Relaxed structures: Fm-3m Li2S(111) on C2/c SrAl4O7(100)

7 cells of Li2S(111) on 2 of SrAl4O7(100), with [12-3] along [01-1]; the film is strained by +4.5% and −1.7% in the plane and −0.4% along its normal. The learned potential PET-MAD placed the film on the substrate, for up to three pairs of terminations. DFT then relaxed up to 6 Å on each side of the interface, with the rest of the substrate held and the rest of the film rigid, and the same atoms of each slab alone.

The interface (48 Al, 84 Li, 84 O, 42 S and 12 Sr atoms), relaxed in r2SCAN+rVV10:
270
Lattice="5.5341 9.0115 0 -5.5341 9.0115 0 0 0 50.4" pbc="T T F"
O -2.176 8.813 6.606
O 3.358 8.813 6.606
Sr -1.154 6.594 6.895
Sr -1.154 15.606 6.895
O -0.379 2.238 7.574
O -2.256 4.504 7.567
O -0.379 11.249 7.574
O -2.256 13.515 7.567
O 0.365 4.993 7.727
Al -1.138 9.763 7.705
Al 4.396 9.763 7.705
O 0.365 14.004 7.727
Al -3.488 8.602 7.863
Al 2.046 8.602 7.863
Al -0.802 3.768 8.185
O -3.183 6.946 8.211
O 2.351 6.946 8.211
Al -0.802 12.779 8.185
Al 1.942 5.259 8.349
O 0.226 8.619 8.321
Al 1.942 14.27 8.349
O 0.226 17.631 8.321
O -2.583 9.826 8.779
O 2.951 9.826 8.779
O -0.95 3.908 10.021
O -0.95 12.92 10.021
O 1.818 4.798 10.062
O 1.818 13.81 10.062
Al 0.209 8.197 10.207
Al 0.209 17.208 10.207
Al -2.553 9.805 10.509
Al 2.981 9.805 10.509
O -0.315 6.613 10.679
O -0.315 15.625 10.679
Al 0.226 4.976 10.873
O -3.791 8.633 10.926
O 1.743 8.633 10.926
Al 0.226 13.987 10.873
O -0.965 9.263 10.956
O 4.569 9.262 10.956
Al -2.491 12.907 10.957
Al 3.043 12.907 10.957
O -2.985 11.293 11.224
O 2.549 11.293 11.224
Sr 0.548 1.714 12.446
O 0.548 4.277 12.446
O -2.219 4.734 12.446
Sr -2.219 7.298 12.446
Sr 3.315 7.298 12.446
Sr 0.548 10.725 12.446
O 0.548 13.289 12.446
O -2.219 13.746 12.446
O -0.667 8.661 13.933
O 4.867 8.661 13.933
O -3.434 9.362 13.933
O 2.1 9.362 13.933
O -1.319 2.335 14.011
Al -1.861 3.968 13.967
Al 0.906 5.043 13.967
O -4.086 6.676 14.011
O 1.448 6.676 14.011
O -1.319 11.347 14.011
Al -1.861 12.98 13.967
Al 0.906 14.055 13.967
Al -4.627 8.228 14.551
Al 0.907 8.228 14.551
Al -1.86 9.795 14.551
Al 3.674 9.795 14.551
O 2.083 4.002 14.825
O -0.684 5.009 14.825
O 2.083 13.014 14.825
O -0.684 14.021 14.825
O -4.72 8.508 16.318
O 0.814 8.508 16.318
O -1.953 9.515 16.318
O 3.581 9.515 16.318
Al 1.991 3.722 16.592
Al -0.776 5.29 16.592
Al 1.991 12.733 16.592
Al -0.776 14.301 16.592
O -1.318 6.841 17.131
O -4.085 11.182 17.131
O 1.449 11.182 17.131
O -1.318 15.853 17.131
O -1.97 4.156 17.209
O 0.797 4.856 17.209
Al -0.775 8.474 17.175
Al 4.759 8.474 17.175
Al -3.542 9.549 17.175
Al 1.992 9.549 17.175
O -1.97 13.167 17.209
O 0.797 13.867 17.209
Sr -0.418 2.792 18.696
Sr -3.185 6.22 18.696
Sr 2.349 6.22 18.696
O -3.185 8.783 18.696
O 2.349 8.783 18.696
O -0.418 9.24 18.696
O 5.116 9.24 18.696
Sr -0.418 11.803 18.696
O -2.411 11.185 19.838
O 3.11 11.18 20.047
O -1.671 13.857 20.014
O 1.08 4.178 20.211
Al 2.716 9.524 20.22
Al -2.816 9.571 20.195
O 0.513 15.911 20.212
Al 0.033 17.559 20.2
O -1.696 4.796 20.279
O 0.4 6.823 20.348
Al -0.029 8.502 20.261
O 0.968 13.228 20.355
Al -2.838 12.668 20.552
Al 2.574 12.659 20.771
Al -0.221 14.456 20.767
Al -0.125 5.261 20.899
O 3.954 8.505 21.018
O -1.59 8.711 21.135
O 1.229 9.384 21.248
O -4.35 9.53 21.189
O -2.654 12.501 22.271
O -0.999 14.972 22.408
O 2.604 12.607 22.502
Al 4.032 7.693 22.587
O -0.086 4.739 22.702
O -2.271 6.454 22.823
Al -1.716 8.095 22.821
Al -4.455 9.648 23.037
Al 1.279 9.211 23.084
Al -1.858 4.829 23.229
Al 1.364 3.744 23.269
Al -1.619 13.525 23.355
O -0.212 17.516 23.439
O 2.613 8.092 23.477
O -0.147 8.316 23.524
O 0.736 2.205 23.725
O -3.004 8.917 23.686
O -0.087 13.019 24.022
O 1.674 10.582 24.109
Al 1.581 12.332 24.06
O 2.419 4.761 24.26
Sr 1.188 15.607 24.354
Li 3.928 9.399 24.556
O -2.795 4.558 24.692
Sr 1.193 6.655 25.022
Li -2.295 9.142 25.517
Li 0.58 2.424 25.788
Li -0.98 12.794 26.045
Li 1.859 10.306 26.07
Li -2.544 5.011 26.428
S 4.45 9.955 26.78
S -2.63 11.055 26.828
S -0.168 4.761 26.933
S -3.336 7.249 26.926
S 3.654 5.98 26.952
S 1.224 12.389 27.014
S 0.675 8.516 27.128
Li 2.16 4.12 27.507
Li 3.142 8.214 27.606
Li -4.313 9.364 27.601
Li -1.114 7.015 27.693
Li -0.373 10.631 27.732
Li 3.656 11.949 27.704
Li 0.44 14.662 27.713
Li 1.435 6.398 28.181
Li -3.42 7.28 29.348
Li 4.488 9.863 29.301
Li -2.684 11.109 29.277
Li -0.327 4.63 29.351
Li 1.27 12.406 29.375
Li -1.737 14.961 29.361
Li 0.54 8.653 29.47
S 2.071 4.317 30.101
S 2.889 8.103 30.149
S -1.02 6.843 30.166
S -4.25 9.423 30.153
S -0.317 10.725 30.218
S 3.663 11.982 30.18
S 0.538 14.581 30.197
Li 0.502 2.568 30.99
Li -2.66 5.143 30.99
Li 1.293 6.43 30.99
Li -1.869 9.005 30.99
Li 2.084 10.292 30.99
Li -1.079 12.867 30.99
Li -0.288 16.729 30.99
Li 2.097 4.269 32.624
Li -1.065 6.844 32.624
Li 2.888 8.132 32.624
Li -4.228 9.419 32.624
Li -0.275 10.706 32.624
Li 3.678 11.994 32.624
Li 0.516 14.568 32.624
S 0.508 2.561 33.436
S -2.654 5.136 33.436
S 1.299 6.423 33.436
S -1.864 8.998 33.436
S 2.089 10.285 33.436
S -1.073 12.86 33.436
S -0.283 16.722 33.436
Li -0.288 4.714 34.246
Li 3.665 6.001 34.246
Li -3.45 7.288 34.246
Li 0.502 8.576 34.246
Li 4.455 9.863 34.246
Li -2.66 11.151 34.246
Li 1.293 12.438 34.246
Li 0.516 2.553 35.879
Li -2.646 5.128 35.879
Li 1.306 6.415 35.879
Li -1.856 8.99 35.879
Li 2.097 10.277 35.879
Li -1.065 12.852 35.879
Li -0.275 16.714 35.879
S -0.283 4.707 36.691
S 3.67 5.994 36.691
S -3.445 7.281 36.691
S 0.508 8.569 36.691
S 4.461 9.856 36.691
S -2.654 11.143 36.691
S 1.299 12.431 36.691
Li 2.084 4.285 37.502
Li -1.079 6.859 37.502
Li 2.874 8.147 37.502
Li -4.241 9.434 37.502
Li -0.288 10.721 37.502
Li 3.665 12.009 37.502
Li 0.502 14.583 37.502
Li -0.275 4.699 39.135
Li -3.437 7.273 39.135
Li 0.516 8.561 39.135
Li 4.469 9.848 39.135
Li -2.646 11.135 39.135
Li 1.306 12.423 39.135
Li -1.856 14.997 39.135
S 2.086 4.28 39.929
S -1.076 6.855 39.929
S 2.877 8.143 39.929
S -4.238 9.43 39.929
S -0.286 10.717 39.929
S 3.667 12.005 39.929
S 0.505 14.579 39.929
Li 0.499 2.573 40.752
Li -2.663 5.147 40.752
Li 1.29 6.434 40.752
Li -1.872 9.009 40.752
Li 2.081 10.297 40.752
Li -1.082 12.871 40.752
Li -0.291 16.733 40.752
Li 2.092 4.274 42.36
Li -1.07 6.849 42.36
Li 2.882 8.136 42.36
Li -4.233 9.424 42.36
Li -0.28 10.711 42.36
Li 3.673 11.999 42.36
Li 0.511 14.573 42.36
S 0.52 2.557 43.202
S -2.642 5.132 43.202
S 1.311 6.419 43.202
S -1.852 8.994 43.202
S 2.101 10.281 43.202
S -1.061 12.856 43.202
S -0.271 16.718 43.202
Li -0.276 4.708 43.837
Li 3.677 5.995 43.837
Li -3.438 7.283 43.837
Li 0.515 8.57 43.837
Li 4.468 9.857 43.837
Li -2.647 11.145 43.837
Li 1.305 12.432 43.837

The strained slab of Fm-3m Li2S(111) alone (84 Li and 42 S atoms), relaxed in r2SCAN+rVV10:
126
Lattice="5.5341 9.0115 0 -5.5341 9.0115 0 0 0 30.72" pbc="T T F"
Li 0.47 2.548 6.585
Li -2.692 5.123 6.585
Li 1.261 6.41 6.585
Li -1.901 8.985 6.585
Li 2.052 10.272 6.585
Li -1.111 12.847 6.585
Li -0.32 16.709 6.585
S -0.325 4.699 7.222
S 3.628 5.986 7.222
S -3.487 7.274 7.222
S 0.465 8.561 7.222
S 4.418 9.848 7.222
S -2.697 11.136 7.222
S 1.256 12.423 7.222
Li 2.054 4.268 8.063
Li -1.109 6.843 8.063
Li 2.844 8.13 8.063
Li -4.271 9.417 8.063
Li -0.318 10.705 8.063
Li 3.635 11.992 8.063
Li 0.472 14.567 8.063
Li -0.305 4.685 9.67
Li 3.648 5.972 9.67
Li -3.467 7.259 9.67
Li 0.486 8.547 9.67
Li 4.439 9.834 9.67
Li -2.676 11.122 9.67
Li 1.276 12.409 9.67
S 2.06 4.263 10.494
S -1.102 6.838 10.494
S 2.851 8.125 10.494
S -4.264 9.413 10.494
S -0.312 10.7 10.494
S 3.641 11.987 10.494
S 0.479 14.562 10.494
Li 0.468 2.558 11.288
Li -2.695 5.132 11.288
Li 1.258 6.42 11.288
Li -1.904 8.994 11.288
Li 2.049 10.282 11.288
Li -1.113 12.856 11.288
Li -0.323 16.718 11.288
Li 2.062 4.259 12.921
Li -1.1 6.834 12.921
Li 2.853 8.121 12.921
Li -4.262 9.408 12.921
Li -0.309 10.696 12.921
Li 3.644 11.983 12.921
Li 0.481 14.558 12.921
S 0.473 2.55 13.733
S -2.689 5.125 13.733
S 1.264 6.412 13.733
S -1.898 8.987 13.733
S 2.055 10.275 13.733
S -1.108 12.849 13.733
S -0.317 16.711 13.733
Li -0.323 4.703 14.543
Li 3.63 5.99 14.543
Li -3.485 7.278 14.543
Li 0.468 8.565 14.543
Li 4.421 9.853 14.543
Li -2.695 11.14 14.543
Li 1.258 12.427 14.543
Li 0.481 2.543 16.177
Li -2.681 5.117 16.177
Li 1.272 6.404 16.177
Li -1.89 8.979 16.177
Li 2.062 10.267 16.177
Li -1.1 12.841 16.177
Li -0.309 16.703 16.177
S -0.317 4.696 16.989
S 3.636 5.983 16.989
S -3.48 7.271 16.989
S 0.473 8.558 16.989
S 4.426 9.845 16.989
S -2.689 11.133 16.989
S 1.264 12.42 16.989
Li 2.049 4.274 17.799
Li -1.114 6.849 17.799
Li 2.839 8.136 17.799
Li -4.276 9.424 17.799
Li -0.323 10.711 17.799
Li 3.63 11.998 17.799
Li 0.468 14.573 17.799
Li -0.309 4.688 19.432
Li 3.644 5.975 19.432
Li -3.472 7.263 19.432
Li 0.481 8.55 19.432
Li 4.434 9.838 19.432
Li -2.681 11.125 19.432
Li 1.272 12.412 19.432
S 2.051 4.27 20.227
S -1.111 6.845 20.227
S 2.842 8.132 20.227
S -4.273 9.419 20.227
S -0.32 10.707 20.227
S 3.633 11.994 20.227
S 0.47 14.569 20.227
Li 0.465 2.562 21.05
Li -2.698 5.137 21.05
Li 1.255 6.424 21.05
Li -1.907 8.999 21.05
Li 2.046 10.286 21.05
Li -1.117 12.861 21.05
Li -0.326 16.723 21.05
Li 2.057 4.264 22.658
Li -1.105 6.838 22.658
Li 2.848 8.126 22.658
Li -4.267 9.413 22.658
Li -0.315 10.701 22.658
Li 3.638 11.988 22.658
Li 0.476 14.563 22.658
S 0.485 2.546 23.499
S -2.677 5.121 23.499
S 1.276 6.409 23.499
S -1.886 8.983 23.499
S 2.067 10.271 23.499
S -1.096 12.845 23.499
S -0.305 16.707 23.499
Li -0.31 4.697 24.135
Li 3.643 5.985 24.135
Li -3.473 7.272 24.135
Li 0.48 8.559 24.135
Li 4.433 9.847 24.135
Li -2.682 11.134 24.135
Li 1.271 12.421 24.135
